Relaxed structures from a DFT study of Li on Ir's site at the top of the slip by 1/6[11-2] on (111) in Ir (Fm-3m)

They can include metastable forms and reference structures, such as a clean host or a free molecule. Learned potentials proposed many of the starting structures, and made any amorphous part.

A guest at one site (Ir119Li), relaxed in r2SCAN with the slip held:
120
Lattice="8.1569 -4.7094 0 0 9.4187 0 -0.571 1.2401 22.2693" pbc="T T T"
Ir 5.439 -1.571 1.077
Ir 1.36 0.785 1.075
Ir 4.078 0.785 1.076
Ir 6.797 0.785 1.078
Ir -0.002 3.14 1.077
Ir 2.719 3.139 1.078
Ir 5.439 3.14 1.078
Ir 1.359 5.495 1.077
Ir 4.079 5.494 1.077
Ir 6.798 5.494 1.078
Ir -0.001 7.849 1.077
Ir 2.719 7.848 1.079
Ir 4.077 -0.785 3.296
Ir 6.793 -0.782 3.309
Ir 0.001 1.571 3.294
Ir 2.72 1.57 3.305
Ir 5.436 1.571 3.294
Ir 1.36 3.924 3.295
Ir 4.079 3.923 3.295
Ir 6.801 3.926 3.309
Ir 0 6.279 3.297
Ir 2.719 6.275 3.309
Ir 5.438 6.278 3.296
Ir 1.361 8.634 3.295
Ir 6.799 -2.36 5.523
Ir 2.719 0.001 5.524
Ir 5.442 0.001 5.517
Ir 1.36 2.355 5.525
Ir 4.079 2.354 5.524
Ir 6.794 2.35 5.525
Ir 0.005 4.71 5.522
Ir 2.721 4.711 5.517
Ir 5.433 4.709 5.525
Ir 1.356 7.068 5.524
Ir 4.081 7.069 5.521
Ir -0.005 9.415 5.511
Ir 5.439 -1.566 7.738
Ir 1.366 0.789 7.729
Ir 6.794 0.782 7.742
Ir 0.017 3.134 7.749
Ir 1.364 5.494 7.738
Ir 4.076 5.492 7.741
Ir 6.804 5.49 7.742
Ir 0.001 7.856 7.744
Ir 2.722 7.866 7.75
Ir 4.066 0.793 7.759
Ir 2.718 3.126 7.759
Ir 5.418 3.129 7.756
Ir 4.069 -0.797 9.932
Ir 6.792 -0.786 9.937
Ir 0.021 1.573 9.928
Ir 5.421 1.564 9.947
Ir 1.344 3.921 9.932
Ir 4.064 3.911 9.946
Ir 6.797 3.924 9.945
Ir 0.002 6.281 9.939
Ir 2.716 6.275 9.936
Ir 5.441 6.282 9.938
Ir 1.375 8.652 9.93
Li 2.742 1.584 9.982
Ir 7.589 -1.9 12.248
Ir 0.809 0.468 12.222
Ir 4.843 2.796 12.241
Ir 2.148 7.523 12.25
Ir 4.862 -1.899 12.255
Ir 3.522 0.444 12.262
Ir 6.222 0.458 12.256
Ir 2.147 2.829 12.262
Ir 7.582 2.812 12.258
Ir 0.787 5.159 12.256
Ir 3.509 5.161 12.254
Ir 6.226 5.16 12.259
Ir 2.149 1.24 14.44
Ir 7.589 -3.469 14.454
Ir 3.506 -1.115 14.465
Ir 6.226 -1.117 14.46
Ir 4.868 1.242 14.464
Ir 7.583 1.24 14.461
Ir 0.788 3.594 14.468
Ir 3.508 3.593 14.464
Ir 6.227 3.595 14.459
Ir 4.867 5.947 14.461
Ir 2.146 5.951 14.459
Ir 0.79 8.308 14.454
Ir 6.227 -2.686 16.678
Ir 2.146 -0.328 16.679
Ir 4.867 -0.33 16.681
Ir 7.589 -0.333 16.671
Ir 0.789 2.023 16.68
Ir 3.506 2.024 16.678
Ir 6.225 2.026 16.681
Ir 2.149 4.379 16.682
Ir 4.868 4.38 16.68
Ir 7.586 4.38 16.679
Ir 0.788 6.735 16.677
Ir 3.505 6.739 16.671
Ir 4.867 -1.9 18.9
Ir 7.585 -1.899 18.901
Ir 0.789 0.455 18.901
Ir 3.508 0.455 18.903
Ir 6.226 0.455 18.906
Ir 2.149 2.81 18.904
Ir 4.867 2.81 18.899
Ir 7.586 2.81 18.902
Ir 0.788 5.165 18.9
Ir 3.508 5.164 18.902
Ir 6.226 5.165 18.906
Ir 2.148 7.521 18.904
Ir 7.586 -3.469 21.124
Ir 3.509 -1.115 21.125
Ir 6.227 -1.116 21.123
Ir 2.148 1.241 21.122
Ir 4.865 1.241 21.128
Ir 7.586 1.241 21.124
Ir 0.79 3.596 21.122
Ir 3.507 3.593 21.123
Ir 6.225 3.594 21.125
Ir 2.147 5.949 21.123
Ir 4.867 5.95 21.125
Ir 0.789 8.304 21.125

A guest at one site (Ir119Li), relaxed in r2SCAN with the slip held:
120
Lattice="8.1569 -4.7094 0 0 9.4187 0 -0.571 1.2401 22.2693" pbc="T T T"
Ir 5.433 -1.567 1.088
Ir 1.359 0.785 1.082
Ir 4.079 0.787 1.075
Ir 6.798 0.785 1.079
Ir 0 3.14 1.074
Ir 2.72 3.139 1.076
Ir 5.443 3.142 1.09
Ir 1.359 5.489 1.088
Ir 4.079 5.494 1.078
Ir 6.797 5.495 1.075
Ir 0 7.848 1.074
Ir 2.718 7.848 1.075
Ir 4.08 -0.785 3.296
Ir 6.803 -0.786 3.302
Ir 0.002 1.569 3.3
Ir 2.716 1.568 3.301
Ir 5.434 1.566 3.302
Ir 1.36 3.926 3.296
Ir 4.073 3.923 3.303
Ir 6.796 3.924 3.295
Ir -0.001 6.284 3.301
Ir 2.72 6.284 3.301
Ir 5.442 6.275 3.3
Ir 1.36 8.637 3.299
Ir 6.81 -2.362 5.533
Ir 2.712 0.004 5.528
Ir 5.436 -0.005 5.523
Ir 1.36 2.349 5.528
Ir 4.066 2.348 5.535
Ir 6.796 2.357 5.524
Ir 0.005 4.711 5.523
Ir 2.714 4.711 5.523
Ir 5.439 4.706 5.524
Ir 1.36 7.078 5.533
Ir 4.082 7.068 5.523
Ir 0.004 9.421 5.524
Ir 5.44 -1.57 7.739
Li 1.343 0.777 7.735
Ir 4.053 0.785 7.738
Ir 6.797 0.785 7.734
Ir 0.018 3.119 7.736
Ir 2.706 3.117 7.738
Ir 5.441 3.141 7.736
Ir 1.361 5.496 7.738
Ir 4.078 5.494 7.734
Ir 6.822 5.496 7.736
Ir 0.015 7.869 7.737
Ir 2.71 7.875 7.738
Ir 4.063 -0.775 9.925
Ir 6.794 -0.79 9.933
Ir 0.015 1.562 9.923
Ir 2.705 1.563 9.921
Ir 5.438 1.576 9.936
Ir 1.361 3.907 9.924
Ir 4.085 3.923 9.938
Ir 6.812 3.933 9.921
Ir -0.001 6.277 9.935
Ir 2.713 6.278 9.933
Ir 5.436 6.28 9.934
Ir 1.362 8.651 9.922
Ir 0.796 0.461 12.244
Ir 4.866 -1.897 12.255
Ir 7.586 -1.904 12.255
Ir 3.509 0.451 12.261
Ir 6.224 0.459 12.258
Ir 2.146 2.812 12.26
Ir 4.862 2.808 12.26
Ir 7.587 2.81 12.254
Ir 0.79 5.163 12.255
Ir 3.509 5.16 12.259
Ir 6.227 5.166 12.253
Ir 2.144 7.521 12.254
Ir 7.585 -3.47 14.462
Ir 3.506 -1.115 14.463
Ir 6.228 -1.115 14.459
Ir 2.147 1.24 14.463
Ir 4.867 1.24 14.465
Ir 7.586 1.241 14.461
Ir 0.787 3.594 14.462
Ir 3.508 3.595 14.465
Ir 6.228 3.596 14.464
Ir 4.868 5.949 14.461
Ir 2.149 5.952 14.458
Ir 0.787 8.304 14.461
Ir 6.226 -2.684 16.679
Ir 2.149 -0.33 16.681
Ir 4.866 -0.33 16.683
Ir 7.587 -0.33 16.677
Ir 0.789 2.024 16.683
Ir 3.509 2.025 16.679
Ir 6.227 2.024 16.681
Ir 2.147 4.379 16.68
Ir 4.867 4.381 16.683
Ir 7.585 4.379 16.68
Ir 0.788 6.735 16.682
Ir 3.507 6.735 16.678
Ir 4.867 -1.9 18.904
Ir 7.587 -1.899 18.902
Ir 0.788 0.456 18.903
Ir 3.507 0.456 18.907
Ir 6.226 0.456 18.906
Ir 2.147 2.809 18.902
Ir 4.867 2.81 18.906
Ir 7.586 2.809 18.906
Ir 0.788 5.165 18.904
Ir 3.507 5.164 18.906
Ir 6.226 5.165 18.905
Ir 2.149 7.519 18.906
Ir 7.586 -3.469 21.126
Ir 3.508 -1.115 21.127
Ir 6.226 -1.114 21.126
Ir 2.147 1.241 21.125
Ir 4.867 1.24 21.128
Ir 7.586 1.241 21.127
Ir 0.788 3.594 21.126
Ir 3.508 3.595 21.127
Ir 6.226 3.595 21.126
Ir 2.148 5.949 21.127
Ir 4.867 5.949 21.127
Ir 0.788 8.303 21.126

A guest at one site (Ir119Li), relaxed in r2SCAN with the slip held:
120
Lattice="8.1569 -4.7094 0 0 9.4187 0 -0.571 1.2401 22.2693" pbc="T T T"
Ir 5.441 -1.574 1.081
Ir 1.36 0.787 1.079
Ir 4.08 0.784 1.074
Ir 6.803 0.784 1.081
Ir 0.001 3.139 1.079
Ir 2.717 3.139 1.08
Ir 5.434 3.135 1.08
Ir 1.36 5.496 1.074
Ir 4.073 5.493 1.081
Ir 6.796 5.493 1.076
Ir -0.002 7.854 1.081
Ir 2.721 7.855 1.081
Ir 4.081 -0.781 3.302
Ir 6.811 -0.793 3.311
Ir 0.008 1.573 3.304
Ir 2.712 1.573 3.302
Ir 5.435 1.566 3.302
Ir 1.36 3.919 3.302
Ir 4.065 3.916 3.312
Ir 6.795 3.929 3.3
Ir 0.004 6.28 3.302
Ir 2.715 6.279 3.301
Ir 5.44 6.275 3.3
Ir 1.359 8.648 3.312
Ir 6.82 -2.355 5.517
Ir 2.709 0.019 5.516
Ir 5.44 0 5.518
Li 1.356 2.353 5.512
Ir 4.055 2.354 5.516
Ir 6.798 2.356 5.519
Ir 0.011 4.69 5.515
Ir 2.707 4.688 5.516
Ir 5.437 4.709 5.517
Ir 1.36 7.065 5.518
Ir 4.08 7.064 5.518
Ir 0.012 9.44 5.516
Ir 5.442 -1.564 7.729
Ir 1.357 0.797 7.723
Ir 4.065 0.79 7.718
Ir 6.795 0.781 7.728
Ir 0.01 3.132 7.724
Ir 2.713 3.137 7.725
Ir 5.434 3.144 7.728
Ir 1.358 5.481 7.717
Ir 4.08 5.489 7.728
Ir 6.811 5.501 7.718
Ir 0.006 7.849 7.73
Ir 2.714 7.849 7.728
Ir 4.074 -0.784 9.933
Ir 6.805 -0.78 9.94
Ir -0.005 1.567 9.938
Ir 2.718 1.569 9.937
Ir 5.436 1.574 9.932
Ir 1.357 3.922 9.937
Ir 4.07 3.921 9.938
Ir 6.799 3.925 9.933
Ir -0.001 6.276 9.933
Ir 2.722 6.275 9.931
Ir 5.439 6.28 9.934
Ir 1.369 8.639 9.939
Ir 6.226 0.45 12.249
Ir 2.143 7.523 12.249
Ir 4.868 -1.901 12.259
Ir 7.585 -1.898 12.264
Ir 0.79 0.454 12.263
Ir 3.508 0.456 12.261
Ir 2.146 2.809 12.258
Ir 4.869 2.811 12.259
Ir 7.584 2.811 12.259
Ir 0.791 5.165 12.261
Ir 3.508 5.165 12.259
Ir 6.228 5.166 12.257
Ir 7.585 -3.47 14.464
Ir 3.507 -1.116 14.461
Ir 6.226 -1.115 14.465
Ir 2.149 1.24 14.466
Ir 4.867 1.241 14.466
Ir 7.585 1.239 14.461
Ir 0.79 3.596 14.467
Ir 3.509 3.595 14.463
Ir 6.226 3.595 14.464
Ir 2.149 5.949 14.463
Ir 4.865 5.95 14.467
Ir 0.789 8.304 14.467
Ir 6.227 -2.683 16.684
Ir 2.149 -0.33 16.684
Ir 4.866 -0.33 16.684
Ir 7.587 -0.33 16.68
Ir 0.788 2.024 16.681
Ir 3.507 2.026 16.685
Ir 6.227 2.025 16.684
Ir 2.147 4.379 16.682
Ir 4.867 4.379 16.684
Ir 7.586 4.379 16.685
Ir 0.788 6.734 16.683
Ir 3.507 6.735 16.684
Ir 4.867 -1.9 18.907
Ir 7.586 -1.899 18.906
Ir 0.789 0.455 18.907
Ir 3.508 0.455 18.908
Ir 6.226 0.456 18.905
Ir 2.148 2.81 18.905
Ir 4.867 2.81 18.908
Ir 7.586 2.81 18.907
Ir 0.788 5.164 18.907
Ir 3.508 5.165 18.908
Ir 6.226 5.164 18.906
Ir 2.148 7.519 18.906
Ir 7.586 -3.47 21.124
Ir 3.507 -1.115 21.127
Ir 6.227 -1.114 21.124
Ir 2.148 1.24 21.124
Ir 4.863 1.242 21.137
Ir 7.585 1.24 21.123
Ir 0.788 3.595 21.131
Ir 3.508 3.596 21.124
Ir 6.226 3.594 21.128
Ir 2.148 5.949 21.124
Ir 4.871 5.952 21.137
Ir 0.789 8.3 21.137

A guest at one site (Ir119Li), relaxed in r2SCAN with the slip held:
120
Lattice="8.1569 -4.7094 0 0 9.4187 0 -0.571 1.2401 22.2693" pbc="T T T"
Ir 5.441 -1.566 1.08
Ir 1.367 0.788 1.085
Ir 4.071 0.79 1.084
Ir 6.795 0.78 1.081
Ir 0.014 3.132 1.091
Ir 2.72 3.132 1.086
Ir 5.424 3.132 1.092
Ir 1.365 5.495 1.08
Ir 4.073 5.494 1.08
Ir 6.799 5.49 1.081
Ir -0.003 7.853 1.08
Ir 2.719 7.864 1.092
Ir 4.067 -0.766 3.295
Ir 6.797 -0.785 3.295
Ir 0.021 1.57 3.295
Li 2.72 1.571 3.297
Ir 5.417 1.57 3.296
Ir 1.369 3.905 3.295
Ir 4.067 3.905 3.295
Ir 6.798 3.925 3.295
Ir 0 6.279 3.296
Ir 2.718 6.279 3.295
Ir 5.438 6.279 3.295
Ir 1.371 8.654 3.295
Ir 6.801 -2.35 5.512
Ir 2.719 0.005 5.509
Ir 5.424 0.008 5.502
Ir 1.366 2.352 5.509
Ir 4.07 2.35 5.508
Ir 6.796 2.359 5.512
Ir -0.003 4.706 5.511
Ir 2.719 4.694 5.5
Ir 5.44 4.706 5.512
Ir 1.364 7.065 5.512
Ir 4.074 7.063 5.511
Ir 0.013 9.426 5.501
Ir 5.432 -1.569 7.727
Ir 1.364 0.787 7.729
Ir 4.076 0.785 7.729
Ir 6.793 0.789 7.728
Ir -0.003 3.14 7.735
Ir 2.718 3.136 7.728
Ir 5.442 3.142 7.733
Ir 1.357 5.489 7.727
Ir 4.08 5.488 7.728
Ir 6.802 5.499 7.729
Ir 0.006 7.85 7.728
Ir 2.718 7.848 7.735
Ir 4.081 -0.785 9.939
Ir 6.801 -0.788 9.926
Ir 0 1.568 9.94
Ir 2.719 1.571 9.931
Ir 5.436 1.57 9.939
Ir 1.361 3.926 9.938
Ir 4.077 3.923 9.939
Ir 6.794 3.923 9.925
Ir 0.001 6.278 9.936
Ir 2.718 6.283 9.925
Ir 5.438 6.28 9.936
Ir 1.358 8.635 9.94
Ir 4.866 -1.901 12.26
Ir 7.586 -1.9 12.259
Ir 0.788 0.455 12.261
Ir 3.508 0.455 12.261
Ir 6.227 0.456 12.261
Ir 2.148 2.809 12.262
Ir 4.868 2.81 12.259
Ir 7.585 2.81 12.257
Ir 0.787 5.166 12.26
Ir 3.509 5.166 12.258
Ir 6.225 5.164 12.26
Ir 2.147 7.52 12.263
Ir 7.585 -3.469 14.467
Ir 3.507 -1.115 14.468
Ir 6.227 -1.115 14.466
Ir 2.148 1.241 14.465
Ir 4.866 1.241 14.468
Ir 7.586 1.241 14.469
Ir 0.79 3.595 14.463
Ir 3.506 3.594 14.464
Ir 6.227 3.594 14.467
Ir 2.148 5.949 14.466
Ir 4.868 5.95 14.469
Ir 0.788 8.303 14.467
Ir 6.226 -2.685 16.686
Ir 2.148 -0.33 16.685
Ir 4.868 -0.329 16.686
Ir 7.585 -0.33 16.684
Ir 0.789 2.025 16.685
Ir 3.507 2.025 16.683
Ir 6.226 2.025 16.686
Ir 2.148 4.38 16.685
Ir 4.867 4.38 16.685
Ir 7.586 4.38 16.684
Ir 0.789 6.735 16.686
Ir 3.508 6.734 16.684
Ir 4.867 -1.9 18.907
Ir 7.586 -1.899 18.904
Ir 0.789 0.454 18.904
Ir 3.507 0.455 18.904
Ir 6.223 0.458 18.917
Ir 2.148 2.81 18.911
Ir 4.867 2.811 18.905
Ir 7.586 2.809 18.907
Ir 0.788 5.164 18.904
Ir 3.508 5.164 18.905
Ir 6.231 5.167 18.917
Ir 2.148 7.515 18.917
Ir 7.584 -3.471 21.123
Ir 3.509 -1.109 21.13
Ir 6.23 -1.12 21.13
Ir 2.148 1.243 21.129
Ir 4.868 1.24 21.123
Ir 7.592 1.239 21.13
Ir 0.79 3.594 21.13
Ir 3.505 3.593 21.13
Ir 6.223 3.59 21.13
Ir 4.861 5.948 21.131
Ir 2.148 5.95 21.123
Ir 0.786 8.31 21.131

A guest at one site (Ir119Li), relaxed in r2SCAN with the slip held:
120
Lattice="8.1569 -4.7094 0 0 9.4187 0 -0.571 1.2401 22.2693" pbc="T T T"
Ir 5.438 -1.57 1.076
Li 1.36 0.785 1.076
Ir 4.056 0.785 1.074
Ir 6.797 0.784 1.075
Ir 0.011 3.121 1.076
Ir 2.707 3.119 1.075
Ir 5.438 3.14 1.076
Ir 1.36 5.494 1.075
Ir 4.078 5.494 1.075
Ir 6.819 5.494 1.076
Ir 0.011 7.87 1.075
Ir 2.708 7.868 1.077
Ir 4.064 -0.777 3.28
Ir 6.795 -0.789 3.29
Ir 0.007 1.565 3.288
Ir 2.713 1.567 3.287
Ir 5.436 1.574 3.29
Ir 1.359 3.909 3.279
Ir 4.08 3.921 3.29
Ir 6.811 3.932 3.279
Ir 0.005 6.28 3.289
Ir 2.715 6.278 3.289
Ir 5.441 6.284 3.289
Ir 1.359 8.642 3.286
Ir 6.795 -2.354 5.518
Ir 2.718 0 5.512
Ir 5.435 0.004 5.512
Ir 1.36 2.352 5.512
Ir 4.08 2.355 5.519
Ir 6.803 2.355 5.512
Ir -0.002 4.704 5.511
Ir 2.721 4.704 5.512
Ir 5.442 4.714 5.511
Ir 1.359 7.063 5.518
Ir 4.073 7.065 5.511
Ir 0.002 9.42 5.512
Ir 5.442 -1.571 7.722
Ir 1.359 0.784 7.726
Ir 4.079 0.784 7.735
Ir 6.797 0.785 7.732
Ir 0 3.14 7.733
Ir 2.72 3.141 7.735
Ir 5.433 3.137 7.722
Ir 1.36 5.499 7.722
Ir 4.078 5.494 7.73
Ir 6.797 5.493 7.734
Ir -0.001 7.849 7.734
Ir 2.719 7.85 7.734
Ir 4.077 -0.787 9.939
Ir 6.797 -0.785 9.935
Ir 0.002 1.57 9.937
Ir 2.718 1.569 9.935
Ir 5.438 1.571 9.937
Ir 1.357 3.924 9.936
Ir 4.079 3.925 9.939
Ir 6.798 3.925 9.936
Ir 0.001 6.279 9.937
Ir 2.72 6.278 9.936
Ir 5.438 6.28 9.935
Ir 1.359 8.635 9.936
Ir 4.867 -1.9 12.261
Ir 7.587 -1.901 12.258
Ir 0.787 0.456 12.259
Ir 3.506 0.457 12.265
Ir 6.227 0.456 12.262
Ir 2.151 2.81 12.261
Ir 4.866 2.809 12.263
Ir 7.586 2.81 12.262
Ir 0.788 5.164 12.262
Ir 3.506 5.164 12.262
Ir 6.226 5.165 12.261
Ir 2.149 7.52 12.263
Ir 7.586 -3.469 14.467
Ir 3.508 -1.115 14.469
Ir 6.225 -1.114 14.468
Ir 2.148 1.241 14.468
Ir 4.867 1.24 14.47
Ir 7.586 1.24 14.469
Ir 0.789 3.594 14.468
Ir 3.51 3.596 14.471
Ir 6.226 3.595 14.468
Ir 2.148 5.95 14.468
Ir 4.866 5.949 14.469
Ir 0.788 8.303 14.468
Ir 6.227 -2.684 16.682
Ir 2.147 -0.33 16.683
Ir 4.863 -0.327 16.696
Ir 7.585 -0.33 16.681
Ir 0.789 2.025 16.69
Ir 3.508 2.026 16.683
Ir 6.227 2.025 16.686
Ir 2.148 4.38 16.683
Ir 4.871 4.382 16.696
Ir 7.586 4.379 16.682
Ir 0.789 6.73 16.696
Ir 3.507 6.734 16.685
Ir 4.871 -1.905 18.911
Ir 7.587 -1.9 18.909
Ir 0.789 0.458 18.909
Ir 3.509 0.454 18.903
Ir 6.232 0.454 18.911
Ir 2.146 2.808 18.91
Ir 4.863 2.806 18.911
Ir 7.584 2.816 18.911
Ir 0.788 5.166 18.904
Ir 3.502 5.163 18.911
Ir 6.225 5.164 18.903
Ir 2.15 7.525 18.911
Ir 7.593 -3.466 21.133
Ir 3.51 -1.111 21.13
Ir 6.241 -1.123 21.141
Ir 2.141 1.246 21.133
Ir 4.865 1.236 21.13
Ir 7.59 1.241 21.13
Ir 0.789 3.586 21.134
Ir 3.494 3.587 21.141
Ir 6.224 3.599 21.129
Ir 2.144 5.949 21.13
Ir 4.869 5.946 21.13
Ir 0.788 8.32 21.141
